Relaxed structures: I41/amd Sn(110) on I4/mmm Mn2Au(001)

4 cells of Sn(110) on 5 of Mn2Au(001), with [001] along [010]; the film is strained by +3.8% and +0.1% in the plane and −1.1% along its normal. The learned potential PET-MAD placed the film on the substrate, for up to three pairs of terminations. DFT then relaxed up to 6 Å on each side of the interface, with the rest of the substrate held and the rest of the film rigid, and the same atoms of each slab alone.

The interface (Au15Mn30Sn24), relaxed in r2SCAN+rVV10:
69
Lattice="3.3062 0 0 0 16.5309 0 0 0 36" pbc="T T F"
Au 1.653 1.653 6.568
Au 1.653 4.959 6.568
Au 1.653 8.265 6.568
Au 1.653 11.572 6.568
Au 1.653 14.878 6.568
Mn 0 0 7.994
Mn 0 3.306 7.994
Mn 0 6.612 7.994
Mn 0 9.918 7.994
Mn 0 13.225 7.994
Mn 1.653 1.653 9.369
Mn 1.653 4.959 9.369
Mn 1.653 8.265 9.369
Mn 1.653 11.572 9.369
Mn 1.653 14.878 9.369
Au 0 0 10.795
Au 0 3.306 10.795
Au 0 6.612 10.795
Au 0 9.918 10.795
Au 0 13.225 10.795
Mn 1.653 1.653 12.221
Mn 1.653 4.959 12.221
Mn 1.653 8.265 12.221
Mn 1.653 11.572 12.221
Mn 1.653 14.878 12.221
Mn 3.303 0.018 13.584
Mn 3.304 3.314 13.581
Mn 0.002 6.603 13.581
Mn 0.003 9.9 13.583
Mn 0 13.225 13.579
Au 1.645 1.683 15.009
Au 1.653 4.958 15.012
Au 1.661 8.235 15.008
Au 1.656 11.559 14.986
Au 1.649 14.89 14.987
Mn 3.294 0.025 16.39
Mn 3.297 3.339 16.435
Mn 0.008 6.578 16.434
Mn 0.011 9.892 16.389
Mn 3.305 13.224 16.38
Mn 1.669 11.604 17.73
Mn 1.635 14.844 17.731
Mn 1.628 1.757 17.787
Mn 1.678 8.159 17.785
Mn 1.653 4.959 17.863
Sn 3.289 0.05 19.299
Sn 0.018 9.864 19.296
Sn 3.304 13.224 19.445
Sn 3.272 3.32 19.573
Sn 0.033 6.597 19.573
Sn 0.466 10.989 21.919
Sn 2.785 15.466 21.918
Sn 3.181 3.473 22.607
Sn 0.123 6.464 22.608
Sn 1.283 0.921 23.637
Sn 2.027 9.03 23.644
Sn 0.024 13.239 23.758
Sn 2.469 2.916 25.714
Sn 0.816 7.049 25.714
Sn 2.469 11.182 25.714
Sn 0.816 15.315 25.714
Sn 3.295 0.851 27.801
Sn 1.642 4.984 27.801
Sn 3.295 9.116 27.801
Sn 1.642 13.249 27.801
Sn 0.842 2.903 29.765
Sn 2.495 7.036 29.765
Sn 0.842 11.169 29.765
Sn 2.495 15.301 29.765

The strained slab of I41/amd Sn(110) alone (Sn24), relaxed in r2SCAN+rVV10:
24
Lattice="3.3062 0 0 0 16.5309 0 0 0 24" pbc="T T F"
Sn 0.726 0.239 7.024
Sn 2.377 4.371 7.024
Sn 0.731 8.504 7.024
Sn 2.382 12.638 7.022
Sn 0.766 2.537 8.893
Sn 2.426 6.671 8.891
Sn 0.771 10.804 8.891
Sn 2.422 14.935 8.892
Sn 2.222 0.654 10.954
Sn 0.565 4.787 10.953
Sn 2.221 8.92 10.953
Sn 0.57 13.052 10.954
Sn 2.499 2.894 12.992
Sn 0.846 7.027 12.992
Sn 2.499 11.159 12.992
Sn 0.846 15.292 12.992
Sn 0.018 0.828 15.079
Sn 1.671 4.961 15.079
Sn 0.018 9.094 15.079
Sn 1.671 13.227 15.079
Sn 0.871 2.881 17.042
Sn 2.525 7.013 17.042
Sn 0.871 11.146 17.042
Sn 2.525 15.279 17.042
